Relaxed surfaces of Li3Pr2B3O9 (P21/c)

Miller indices refer to the conventional cell with roughly a = 5.8 Å, b = 14.1 Å, c = 9.3 Å, beta = 113.5°. A slab's termination, or an adsorbate's site, needn't be the most stable one. Unless it was free, the lattice is the bulk crystal's, which may come from another functional.

A (100) slab (24 B, 24 Li, 72 O and 16 Pr atoms), relaxed in r2SCAN with the first 56 atoms held:
136
Lattice="9.4019 0 0 0 14.1761 0 0 0 25.7759" pbc="T T F"
B 0.006 2.326 10.835
B 4.707 4.762 10.835
Pr 7.55 0.036 11.035
Pr 2.849 7.052 11.035
O 0.5 1.067 11.104
O 5.201 6.021 11.104
O 8.023 8.019 11.14
O 3.322 13.245 11.14
O 3.503 1.443 11.226
O 0.737 3.44 11.162
O 5.438 3.648 11.162
O 8.204 5.645 11.226
B 4.033 0.201 11.477
B 8.734 6.887 11.477
O 2.391 9.496 11.749
O 7.092 11.768 11.749
O 5.271 0.086 12.071
O 0.57 7.002 12.071
B 3.663 9.599 12.276
B 8.363 11.666 12.276
O 8.999 10.458 12.391
O 4.298 10.806 12.391
Li 1.726 1.571 12.598
Li 6.427 5.517 12.598
O 4.311 8.435 12.645
Pr 6.59 9.417 12.575
Pr 1.889 11.847 12.575
O 9.012 12.83 12.645
O 7.507 1.347 13.131
O 2.806 5.742 13.131
Pr 5.227 2.329 13.201
Pr 0.526 4.759 13.201
Li 0.689 8.659 13.178
Li 5.39 12.605 13.178
O 2.819 3.37 13.385
O 7.52 3.718 13.385
B 8.155 2.511 13.5
B 3.454 4.578 13.5
O 6.547 7.174 13.705
O 1.846 14.09 13.705
O 0.025 2.408 14.027
O 4.726 4.68 14.027
B 7.785 7.289 14.299
B 3.084 13.975 14.299
O 3.794 0.931 14.636
O 8.495 6.157 14.636
O 8.315 8.531 14.55
O 1.678 10.528 14.614
O 6.379 10.736 14.614
O 3.614 12.733 14.55
Pr 4.268 7.124 14.741
O 1.915 8.155 14.672
O 6.616 13.109 14.672
Pr 8.969 14.14 14.741
B 2.41 9.414 14.941
B 7.111 11.85 14.941
O 5.386 3.364 7.581
O 0.685 3.724 7.581
O 0.433 1.359 7.79
B 1.215 2.477 7.838
B 5.916 4.611 7.838
O 5.134 5.729 7.79
Pr 7.717 2.435 8.049
Pr 3.016 4.653 8.049
Li 4.469 1.747 8.3
O 2.536 2.352 8.276
O 7.237 4.736 8.276
Li 9.17 5.341 8.3
Li 2.917 8.825 8.308
Li 7.618 12.439 8.308
O 8.824 7.288 8.496
O 4.123 13.976 8.496
O 6.295 0.761 8.731
O 1.594 6.327 8.731
B 0.738 7.437 8.801
B 5.439 13.827 8.801
O 3.844 10.297 9.197
O 8.545 10.967 9.197
O 4.291 7.986 9.262
O 1.311 8.591 9.273
O 6.012 12.673 9.273
O 8.992 13.279 9.262
Pr 1.9 0.064 9.436
Pr 6.601 7.024 9.436
B 4.703 9.302 9.525
B 0.002 11.962 9.525
Li 8.993 9.274 9.923
Li 4.292 11.99 9.923
Li 2.086 10.168 9.977
Li 6.787 11.096 9.977
O 5.962 9.415 10.079
O 1.261 11.849 10.079
O 8.124 2.395 10.301
O 3.423 4.693 10.301
Li 2.687 3.135 11.105
Li 7.388 3.953 11.105
Li 9.131 10.223 14.671
Li 4.43 11.041 14.671
O 3.694 9.483 15.475
O 8.395 11.781 15.475
O 5.856 2.327 15.697
O 1.155 4.761 15.697
Li 0.33 3.08 15.799
Li 5.031 4.008 15.799
Li 2.825 2.186 15.853
Li 7.526 4.902 15.853
B 7.115 2.214 16.251
B 2.414 4.874 16.251
Pr 0.516 7.152 16.34
Pr 5.217 14.112 16.34
O 7.526 0.898 16.514
O 1.105 1.503 16.503
O 5.806 5.585 16.503
O 2.825 6.19 16.514
O 7.974 3.209 16.579
O 3.273 3.879 16.579
B 1.678 0.349 16.975
B 6.378 6.739 16.975
O 5.523 7.849 17.045
O 0.822 13.415 17.045
O 2.993 0.2 17.28
O 7.694 6.888 17.28
Li 8.9 1.737 17.468
Li 4.2 5.351 17.468
Li 7.349 8.835 17.476
O 9.282 9.44 17.5
O 4.581 11.824 17.5
Li 2.648 12.429 17.476
Pr 4.101 9.523 17.727
Pr 8.802 11.741 17.727
B 1.201 9.565 17.938
B 5.902 11.699 17.938
O 1.983 8.447 17.986
O 6.684 12.817 17.986
O 6.432 10.452 18.195
O 1.731 10.812 18.195

A (100) slab (24 B, 24 Li, 72 O and 16 Pr atoms), relaxed in r2SCAN:
136
Lattice="9.4019 0 0 0 14.1761 0 0 0 26.1774" pbc="T T F"
O 8.038 2.325 7.959
O 3.337 4.763 7.959
B 9.362 2.187 8.338
B 4.661 4.901 8.338
Li 2.65 3.073 8.372
Li 7.351 4.015 8.372
O 0.408 0.885 8.49
O 5.109 6.203 8.49
Li 0.198 9.071 8.616
Li 4.899 12.193 8.616
Pr 7.649 0.125 8.718
Pr 2.948 6.963 8.718
O 7.949 8.059 8.657
O 3.248 13.205 8.657
O 0.761 3.221 8.753
O 5.462 3.867 8.753
B 3.953 0.166 8.956
B 8.654 6.922 8.956
O 3.474 1.428 9.065
O 8.175 5.66 9.065
O 2.436 9.53 9.078
O 7.137 11.735 9.078
O 0.612 7.136 9.311
O 5.313 14.128 9.311
B 3.702 9.601 9.616
B 8.402 11.663 9.616
O 9.118 10.503 9.7
O 4.417 10.761 9.7
Li 1.705 1.225 9.792
Li 6.406 5.863 9.792
O 4.313 8.441 10.088
Pr 6.658 9.402 10.095
Pr 1.957 11.862 10.095
O 9.013 12.823 10.088
Pr 5.172 2.432 10.582
Pr 0.471 4.656 10.582
O 7.463 1.249 10.762
O 2.762 5.839 10.762
O 2.841 3.467 10.925
O 7.542 3.622 10.925
Li 0.666 8.424 10.861
Li 5.367 12.84 10.861
B 8.147 2.419 11.097
B 3.446 4.669 11.097
O 6.506 7.23 11.274
O 1.805 14.034 11.274
O 0.003 2.318 11.641
O 4.704 4.77 11.641
B 7.791 7.294 11.762
B 3.09 13.97 11.762
O 8.387 8.535 11.888
O 3.686 12.729 11.888
O 3.793 0.924 12.095
O 8.494 6.165 12.095
O 1.731 10.577 12.127
O 6.432 10.687 12.127
O 1.947 8.199 12.224
O 6.648 13.066 12.224
Pr 4.269 7.2 12.31
Pr 8.969 14.064 12.31
Li 2.519 2.373 12.534
Li 7.22 4.716 12.534
B 2.457 9.465 12.471
B 7.158 11.799 12.471
Li 9.337 10.117 12.679
Li 4.636 11.147 12.679
O 3.702 9.538 13.043
O 8.403 11.726 13.043
O 5.831 2.45 13.135
O 1.13 4.638 13.135
Li 0.196 3.029 13.499
Li 4.897 4.059 13.499
Li 7.013 9.461 13.643
Li 2.312 11.804 13.643
B 7.075 2.377 13.706
B 2.374 4.711 13.706
Pr 5.264 0.112 13.868
Pr 0.563 6.976 13.868
O 7.585 1.11 13.954
O 2.884 5.978 13.954
O 7.802 3.489 14.051
O 3.101 3.599 14.051
O 5.74 8.012 14.082
O 1.039 13.253 14.082
O 1.146 1.447 14.289
O 5.846 5.641 14.289
B 1.741 0.206 14.415
B 6.442 6.882 14.415
O 0.127 9.406 14.537
O 4.828 11.858 14.537
O 3.027 0.142 14.904
O 7.728 6.946 14.904
B 1.386 9.507 15.08
B 6.087 11.757 15.08
Li 8.866 1.336 15.316
Li 4.165 5.752 15.316
O 6.691 10.555 15.252
O 1.99 10.71 15.252
O 2.07 8.337 15.415
O 6.771 12.927 15.415
Pr 4.361 9.52 15.596
Pr 9.062 11.744 15.596
O 5.22 1.353 16.09
Pr 2.874 2.314 16.082
Pr 7.575 4.774 16.082
O 0.519 5.735 16.09
Li 7.828 8.313 16.386
Li 3.127 12.951 16.386
O 0.414 3.415 16.477
O 5.115 3.673 16.477
B 5.831 2.513 16.561
B 1.13 4.575 16.561
O 8.92 0.048 16.866
O 4.219 7.04 16.866
O 7.096 2.442 17.1
O 2.395 4.647 17.1
O 6.058 8.516 17.113
O 1.357 12.748 17.113
B 5.58 7.254 17.221
B 0.879 14.01 17.221
O 8.771 10.309 17.424
O 4.07 10.955 17.424
O 1.583 0.971 17.521
O 6.284 6.117 17.521
Pr 1.883 7.213 17.459
Pr 6.584 14.051 17.459
Li 9.335 1.983 17.561
Li 4.634 5.105 17.561
O 9.124 7.973 17.687
O 4.423 13.291 17.687
B 0.171 9.276 17.839
Li 6.883 10.161 17.805
Li 2.182 11.103 17.805
B 4.871 11.989 17.839
O 1.494 9.413 18.219
O 6.195 11.851 18.219

A (11-1) slab (24 B, 24 Li, 72 O and 16 Pr atoms), relaxed in r2SCAN with the first 58 atoms held:
136
Lattice="8.9042 0 0 -1.3897 15.2607 0 0 0 27.4527" pbc="T T F"
B 3.379 9.974 11.504
O -0.402 11.072 11.568
O 4.105 13.441 11.771
O 0.936 0.838 11.879
O 0.544 6.3 11.923
O 2.597 10.943 12.082
B -0.979 12.087 12.285
B 3.531 14.551 12.34
B 0.379 1.977 12.422
Li 2.814 1.137 12.491
Li -0.139 4.548 12.476
B -0.226 7.294 12.489
O 5.691 0.4 12.613
O 6.592 12.055 12.641
O -0.24 13.203 12.627
O 2.185 14.558 12.633
O 7.939 1.947 12.717
O 1.16 3.078 12.669
Pr 2.771 6.941 12.734
O 7.332 7.087 12.696
Pr 6.687 9.515 12.664
O 0.348 8.491 12.839
Pr 6.529 14.639 12.76
O 6.07 4.27 13.029
O 4.16 2.819 13.131
Li 3.896 11.877 13.233
B 4.736 4.048 13.309
Li 1.465 10.022 13.327
O 4.907 8.075 13.624
O 3.997 5.094 13.829
Li 7.439 3.147 14.126
B 4.168 9.121 14.144
Li 5.008 1.292 14.219
O 4.745 10.35 14.322
O 2.834 8.898 14.424
O -0.348 4.677 14.613
Pr 6.133 6.227 14.719
O 0.966 11.221 14.735
Pr 0.986 13.791 14.692
O 2.313 1.113 14.812
Pr 2.217 3.654 14.789
O 1.572 6.081 14.756
O 7.744 10.09 14.783
O 3.213 12.768 14.84
O 5.33 13.871 14.82
O -1.15 15.226 14.826
B 0.226 5.874 14.964
Li 0.139 8.62 14.977
B -0.379 11.191 15.031
Li 6.09 12.031 14.962
B 3.983 13.879 15.113
B 0.979 1.082 15.168
O 6.307 2.226 15.371
O -0.544 6.868 15.529
O -0.936 12.33 15.573
O 3.409 14.989 15.682
O 0.402 2.096 15.885
B 5.526 3.195 15.949
O 4.673 6.401 7.924
O 2.606 5.067 7.959
B 3.318 6.224 8.067
O 2.64 7.315 8.64
Li 5.974 5.414 8.745
Li 3.154 3.61 8.986
Pr 0.903 5.913 9.492
O 7.126 6.773 9.451
Pr 1.006 0.638 9.589
O 0.992 3.282 9.55
Pr 4.698 8.12 9.563
O 6.343 12.24 9.581
O -0.392 13.339 9.554
O 1.844 14.765 9.644
O 5.273 0.745 9.732
O 7.913 2.01 9.666
O 0.13 8.188 9.686
B 7.699 7.993 9.751
Li 7.495 10.788 9.818
B 7.15 13.289 9.791
B 3.933 0.683 9.85
B 8.571 3.192 9.912
Li 4.812 14.438 9.914
O 4.89 4.305 10.053
O 3.167 1.788 10.224
O 6.87 9.031 10.187
O 6.635 14.485 10.345
O 7.925 4.206 10.592
B 4.141 5.253 10.689
O 2.796 5.11 10.941
Li 0.92 9.166 11.017
Pr 1.48 12.888 11.002
Pr 6.057 2.481 11.139
Li 2.261 3.299 11.13
O 4.718 6.434 11.148
O 2.829 8.764 11.135
Li 5.281 11.988 11.082
Li 6.67 5.833 11.243
O 4.707 10.179 11.251
O 4.197 2.99 16.201
Li 2.234 7.336 16.21
O 6.075 4.405 16.318
O 4.186 6.734 16.305
Li 6.643 9.869 16.322
Pr 2.847 10.687 16.314
Li 3.623 1.18 16.371
Li 7.984 4.002 16.436
Pr 7.424 0.28 16.451
O 6.109 8.058 16.512
B 4.763 7.916 16.764
O 0.979 8.962 16.861
O 0.879 13.945 17.108
O 5.737 11.381 17.228
O 2.034 4.138 17.266
O 4.014 8.863 17.4
B 0.333 9.976 17.541
Li 2.702 13.992 17.539
Li 1.409 2.381 17.635
B 4.971 12.486 17.603
B 1.205 5.175 17.702
O 3.631 12.423 17.721
B 0.364 15.14 17.662
O -0.13 4.98 17.766
O 0.991 11.158 17.787
O 5.671 13.664 17.808
O 2.561 0.929 17.871
Pr 4.206 5.049 17.89
O 7.912 9.887 17.902
Pr -1.006 12.53 17.864
O -0.998 15.091 17.899
O 1.778 6.395 18.002
Pr 8.001 7.256 17.961
Li 5.75 9.558 18.467
Li 2.931 7.754 18.708
O 6.264 5.854 18.813
B 5.587 6.945 19.386
O 4.231 6.768 19.529
O 6.298 8.102 19.493

A (001) slab (24 B, 24 Li, 72 O and 16 Pr atoms), relaxed in r2SCAN:
136
Lattice="5.819 0 0 0 14.1761 0 0 0 32.1604" pbc="T T F"
O 2.307 2.392 8.1
Pr 3.261 4.744 8.255
O 4.173 6.958 8.308
Li 1.742 10.311 8.271
Li 3.341 8.61 8.356
O 0.736 11.826 8.445
Pr 1.501 14.139 8.422
O 5.169 3.474 8.601
O 1.39 6.103 8.736
O 5.297 1.052 8.804
O 1.494 8.541 8.898
O 3.506 10.434 9.016
O 3.444 12.888 8.984
B 5.265 2.324 9.325
B 1.404 7.268 9.439
B 2.302 2.469 9.451
Li 5.49 9.426 9.546
Li 0.39 4.739 9.604
B 3.541 11.678 9.616
B 4.346 6.897 9.658
B 0.638 11.86 9.805
O 2.212 3.675 10.129
O 2.363 1.306 10.213
O 4.362 5.667 10.304
O 4.416 8.055 10.415
O 0.656 13.101 10.437
O 0.606 10.728 10.589
O 5.306 2.386 10.726
O 1.422 7.212 10.843
Pr 4.348 0.008 10.947
O 3.617 11.716 11.018
Pr 2.55 9.44 11.272
Li 4.542 4.011 11.401
Li 2.351 5.562 11.457
Li 5.21 11.13 12.04
Li 1.461 12.625 12.2
Pr 1.414 2.318 12.278
O 0.489 4.697 12.373
Pr 5.444 7.139 12.511
O 2.495 0.071 12.671
O 4.52 9.499 12.792
O 3.387 3.642 12.882
O 5.367 0.917 13.03
O 3.338 6.021 13.104
O 5.393 12.718 13.224
O 1.58 8.443 13.328
O 1.832 10.814 13.427
B 0.455 4.594 13.75
B 3.396 4.762 13.67
B 5.398 13.963 13.81
Li 4.398 2.344 13.948
Li 3.567 11.823 13.899
B 2.548 0.194 14.041
B 1.674 9.608 14.063
B 4.555 9.412 14.168
O 0.306 3.385 14.378
O 0.527 5.757 14.491
O 2.554 1.438 14.626
O 4.594 8.15 14.72
O 2.581 13.241 14.831
O 3.433 4.691 15.045
O 4.569 10.519 14.977
O 5.453 14.076 15.184
Pr 2.483 7.054 15.289
O 1.661 9.51 15.44
Pr 0.701 11.847 15.596
Li 0.627 1.545 15.72
Li 2.724 3.047 15.73
Li 5.472 8.633 16.44
Li 3.376 10.135 16.43
Pr 5.398 4.759 16.564
O 4.438 2.422 16.72
Pr 3.616 14.142 16.872
O 0.647 6.988 16.976
O 2.667 11.779 17.116
O 1.531 3.431 17.183
O 3.518 6.153 17.329
O 1.505 1.062 17.441
O 3.545 8.526 17.534
O 5.573 12.845 17.669
O 5.794 10.473 17.782
B 1.544 2.324 17.993
B 4.425 2.52 18.097
B 3.551 7.282 18.12
Li 1.702 9.433 18.212
Li 2.533 4.735 18.262
B 0.701 6.875 18.35
B 5.644 11.682 18.411
B 2.704 11.85 18.491
O 4.267 3.726 18.733
O 4.519 1.355 18.833
O 0.706 5.63 18.936
O 0.732 8.005 19.131
O 2.761 13.109 19.056
O 2.712 10.73 19.279
O 1.579 2.411 19.368
O 3.605 7.159 19.49
Pr 0.655 0.051 19.649
O 5.61 11.785 19.788
Pr 4.686 9.406 19.882
Li 4.639 5.537 19.961
Li 0.89 4.042 20.121
Li 3.748 12.65 20.703
Li 1.558 11.099 20.759
Pr 3.549 2.352 20.889
O 2.482 4.628 21.142
Pr 1.752 7.096 21.214
O 4.677 0.124 21.318
O 0.794 9.474 21.435
O 5.493 3.64 21.571
O 1.683 0.967 21.746
O 5.444 6.012 21.724
O 3.736 8.394 21.947
O 1.738 12.755 21.857
O 3.887 10.763 22.031
B 5.462 4.772 22.355
B 2.558 4.59 22.545
B 1.753 13.985 22.502
Li 0.609 2.338 22.614
Li 5.71 11.827 22.556
B 4.695 0.18 22.721
B 3.797 9.557 22.71
B 0.835 9.412 22.836
O 2.593 3.345 23.144
O 2.656 5.8 23.177
O 4.605 1.453 23.262
O 0.802 8.14 23.356
O 4.71 13.191 23.425
O 0.931 10.562 23.56
O 5.364 4.738 23.715
Pr 4.598 7.051 23.738
Li 2.758 1.522 23.804
Li 4.358 3.223 23.889
Pr 2.839 11.832 23.905
O 1.926 14.046 23.852
O 3.792 9.48 24.061
